Relaxed structures: ZnN6

In ZnN6, one Zn atom in 4 was replaced by P, Ni or Ge. All runs used one cell of 28 atoms, in which the atoms and the lattice relaxed.

ZnN6 (P1), relaxed in r2SCAN+rVV10:
28
Lattice="5.4124 -2.7792 -0.165 2.3756 2.7783 6.2211 -3.0367 -5.5593 6.3878" pbc="T T T"
N 3.473 -1.724 1.942
N 0.198 -1.851 3.048
N 3.894 -1.776 3.028
N 2.179 -4.63 3.175
N 2.179 0.929 3.174
N 4.316 -1.724 4.115
N 0.009 -1.776 4.166
N -0.222 -1.671 5.356
Zn 4.115 -2.818 5.74
Zn -1.297 -5.597 5.906
N 2.376 -5.997 6.224
N 2.375 -4.864 6.222
N 2.375 -3.643 6.22
N 2.376 -0.439 6.223
N 2.375 0.695 6.221
N 2.375 1.915 6.219
Zn 6.048 -0.039 6.537
Zn 0.635 -2.818 6.703
N 4.972 -1.671 7.088
N -0.44 -4.45 7.254
N 4.743 -1.776 8.278
N 0.436 -1.725 8.329
N -0.67 -4.555 8.444
N 2.574 -4.631 9.27
N 0.858 -1.776 9.415
N 2.384 -4.556 10.388
N 1.279 -1.725 10.502
N 2.153 -4.451 11.577
